Relaxed structures: FrCs4HBr4

A uniaxial stress strained FrCs4HBr4 along [100]. Positive strain is tensile. Indices refer to the conventional cell of the ordered crystal (I4/m). The atoms and the rest of the lattice relaxed, so that the only stress is the imposed one.

FrCs4HBr4 (I4/m), relaxed in HSE06:
{"group": "I4/m", "cell": {"a": 11.443, "c": 7.26}, "sites": [["Br", "8h", 0.097, 0.6973, 0], ["Cs", "8h", 0.0935, 0.717, 0.5], ["Fr", "2a", 0, 0, 0], ["H", "2b", 0, 0, 0.5]]}

FrCs4HBr4 (I4/m), relaxed in r2SCAN+rVV10:
{"group": "I4/m", "cell": {"a": 11.228, "c": 7.129}, "sites": [["Br", "8h", 0.0929, 0.6937, 0], ["Cs", "8h", 0.0952, 0.7203, 0.5], ["Fr", "2a", 0, 0, 0], ["H", "2b", 0, 0, 0.5]]}

FrCs4HBr4 (I4/m), -1.5% uniaxial strain along [100], relaxed in HSE06:
{"group": "C2/m", "cell": {"a": 16.025, "b": 7.268, "c": 11.277, "beta": 134.16}, "sites": [["Br", "4i", 0.0964, 0, 0.3999], ["Br", "4i", 0.197, 0.5, 0.7926], ["Cs", "4i", 0.0936, 0.5, 0.3756], ["Cs", "4i", 0.2177, 0, 0.8116], ["Fr", "2a", 0, 0, 0], ["H", "2b", 0, 0.5, 0]]}

FrCs4HBr4 (I4/m), -1.5% uniaxial strain along [100], relaxed in PBEsol:
{"group": "C2/m", "cell": {"a": 15.655, "b": 7.108, "c": 11.029, "beta": 134.0}, "sites": [["Br", "4i", 0.0953, 0, 0.4003], ["Br", "4i", 0.1957, 0.5, 0.7899], ["Cs", "4i", 0.0941, 0.5, 0.3751], ["Cs", "4i", 0.2188, 0, 0.8133], ["Fr", "2a", 0, 0, 0], ["H", "2b", 0, 0.5, 0]]}

FrCs4HBr4 (I4/m), -1.5% uniaxial strain along [100], relaxed in r2SCAN:
{"group": "C2/m", "cell": {"a": 15.919, "b": 7.233, "c": 11.219, "beta": 133.93}, "sites": [["Br", "4i", 0.0952, 0, 0.4003], ["Br", "4i", 0.1956, 0.5, 0.7898], ["Cs", "4i", 0.0942, 0.5, 0.3752], ["Cs", "4i", 0.2186, 0, 0.8132], ["Fr", "2a", 0, 0, 0], ["H", "2b", 0, 0.5, 0]]}

FrCs4HBr4 (I4/m), -1.5% uniaxial strain along [100], relaxed in r2SCAN+rVV10:
{"group": "C2/m", "cell": {"a": 15.66, "b": 7.133, "c": 11.055, "beta": 133.64}, "sites": [["Br", "4i", 0.0933, 0, 0.4003], ["Br", "4i", 0.1938, 0.5, 0.7862], ["Cs", "4i", 0.0951, 0.5, 0.3745], ["Cs", "4i", 0.2199, 0, 0.8152], ["Fr", "2a", 0, 0, 0], ["H", "2b", 0, 0.5, 0]]}

FrCs4HBr4 (I4/m), +1.5% uniaxial strain along [100], relaxed in HSE06:
{"group": "C2/m", "cell": {"a": 16.173, "b": 7.25, "c": 11.376, "beta": 134.07}, "sites": [["Br", "4i", 0.0977, 0, 0.4003], ["Br", "4i", 0.1976, 0.5, 0.7946], ["Cs", "4i", 0.0932, 0.5, 0.3766], ["Cs", "4i", 0.2162, 0, 0.8098], ["Fr", "2a", 0, 0, 0], ["H", "2b", 0, 0.5, 0]]}

FrCs4HBr4 (I4/m), +1.5% uniaxial strain along [100], relaxed in PBEsol:
{"group": "C2/m", "cell": {"a": 15.81, "b": 7.093, "c": 11.128, "beta": 134.05}, "sites": [["Br", "4i", 0.0966, 0, 0.4007], ["Br", "4i", 0.1966, 0.5, 0.7922], ["Cs", "4i", 0.0936, 0.5, 0.376], ["Cs", "4i", 0.2175, 0, 0.8116], ["Fr", "2a", 0, 0, 0], ["H", "2b", 0, 0.5, 0]]}

FrCs4HBr4 (I4/m), +1.5% uniaxial strain along [100], relaxed in r2SCAN:
{"group": "C2/m", "cell": {"a": 16.077, "b": 7.219, "c": 11.321, "beta": 134.03}, "sites": [["Br", "4i", 0.0965, 0, 0.4008], ["Br", "4i", 0.1963, 0.5, 0.7919], ["Cs", "4i", 0.0938, 0.5, 0.3762], ["Cs", "4i", 0.2173, 0, 0.8116], ["Fr", "2a", 0, 0, 0], ["H", "2b", 0, 0.5, 0]]}

FrCs4HBr4 (I4/m), +1.5% uniaxial strain along [100], relaxed in r2SCAN+rVV10:
{"group": "C2/m", "cell": {"a": 15.828, "b": 7.127, "c": 11.165, "beta": 133.98}, "sites": [["Br", "4i", 0.0943, 0, 0.4006], ["Br", "4i", 0.1944, 0.5, 0.7876], ["Cs", "4i", 0.0948, 0.5, 0.3754], ["Cs", "4i", 0.2192, 0, 0.8143], ["Fr", "2a", 0, 0, 0], ["H", "2b", 0, 0.5, 0]]}

FrCs4HBr4 (I4/m), +3% uniaxial strain along [100], relaxed in HSE06:
{"group": "C2/m", "cell": {"a": 16.207, "b": 7.237, "c": 11.324, "beta": 133.32}, "sites": [["Br", "4i", 0.0988, 0, 0.4014], ["Br", "4i", 0.1983, 0.5, 0.795], ["Cs", "4i", 0.0925, 0.5, 0.376], ["Cs", "4i", 0.2163, 0, 0.8099], ["Fr", "2a", 0, 0, 0], ["H", "2b", 0, 0.5, 0]]}

FrCs4HBr4 (I4/m), +3% uniaxial strain along [100], relaxed in PBEsol:
{"group": "C2/m", "cell": {"a": 15.808, "b": 7.084, "c": 11.068, "beta": 133.17}, "sites": [["Br", "4i", 0.0979, 0, 0.4017], ["Br", "4i", 0.1973, 0.5, 0.793], ["Cs", "4i", 0.0931, 0.5, 0.376], ["Cs", "4i", 0.2168, 0, 0.811], ["Fr", "2a", 0, 0, 0], ["H", "2b", 0, 0.5, 0]]}

FrCs4HBr4 (I4/m), +3% uniaxial strain along [100], relaxed in r2SCAN:
{"group": "C2/m", "cell": {"a": 16.046, "b": 7.213, "c": 11.256, "beta": 133.03}, "sites": [["Br", "4i", 0.0973, 0, 0.4016], ["Br", "4i", 0.1964, 0.5, 0.792], ["Cs", "4i", 0.0937, 0.5, 0.3765], ["Cs", "4i", 0.2162, 0, 0.8106], ["Fr", "2a", 0, 0, 0], ["H", "2b", 0, 0.5, 0]]}

FrCs4HBr4 (I4/m), +3% uniaxial strain along [100], relaxed in r2SCAN+rVV10:
{"group": "C2/m", "cell": {"a": 15.765, "b": 7.127, "c": 11.094, "beta": 132.86}, "sites": [["Br", "4i", 0.0953, 0, 0.4012], ["Br", "4i", 0.1948, 0.5, 0.7887], ["Cs", "4i", 0.0949, 0.5, 0.3763], ["Cs", "4i", 0.2167, 0, 0.812], ["Fr", "2a", 0, 0, 0], ["H", "2b", 0, 0.5, 0]]}

FrCs4HBr4 (I4/m), +3% uniaxial strain along [100], other dimensions held, relaxed in HSE06:
{"group": "C2/m", "cell": {"a": 16.436, "b": 7.26, "c": 11.449, "beta": 134.15}, "sites": [["Br", "4i", 0.0998, 0, 0.7975], ["Br", "4i", 0.1983, 0.5, 0.6008], ["Cs", "4i", 0.0924, 0.5, 0.8081], ["Cs", "4i", 0.2146, 0, 0.6207], ["Fr", "2a", 0, 0, 0], ["H", "2b", 0, 0.5, 0]]}

FrCs4HBr4 (I4/m), +3% uniaxial strain along [100], other dimensions held, relaxed in PBEsol:
{"group": "C2/m", "cell": {"a": 16.073, "b": 7.103, "c": 11.196, "beta": 134.15}, "sites": [["Br", "4i", 0.0986, 0, 0.7954], ["Br", "4i", 0.1976, 0.5, 0.6013], ["Cs", "4i", 0.0928, 0.5, 0.8095], ["Cs", "4i", 0.216, 0, 0.6217], ["Fr", "2a", 0, 0, 0], ["H", "2b", 0, 0.5, 0]]}

FrCs4HBr4 (I4/m), +3% uniaxial strain along [100], other dimensions held, relaxed in r2SCAN:
{"group": "C2/m", "cell": {"a": 16.351, "b": 7.228, "c": 11.39, "beta": 134.15}, "sites": [["Br", "4i", 0.0981, 0, 0.7942], ["Br", "4i", 0.1966, 0.5, 0.6006], ["Cs", "4i", 0.0934, 0.5, 0.8099], ["Cs", "4i", 0.2148, 0, 0.6199], ["Fr", "2a", 0, 0, 0], ["H", "2b", 0, 0.5, 0]]}

FrCs4HBr4 (I4/m), +3% uniaxial strain along [100], other dimensions held, relaxed in r2SCAN+rVV10:
{"group": "C2/m", "cell": {"a": 16.111, "b": 7.134, "c": 11.223, "beta": 134.15}, "sites": [["Br", "4i", 0.0957, 0, 0.7903], ["Br", "4i", 0.1953, 0.5, 0.6015], ["Cs", "4i", 0.0941, 0.5, 0.8129], ["Cs", "4i", 0.2169, 0, 0.6212], ["Fr", "2a", 0, 0, 0], ["H", "2b", 0, 0.5, 0]]}
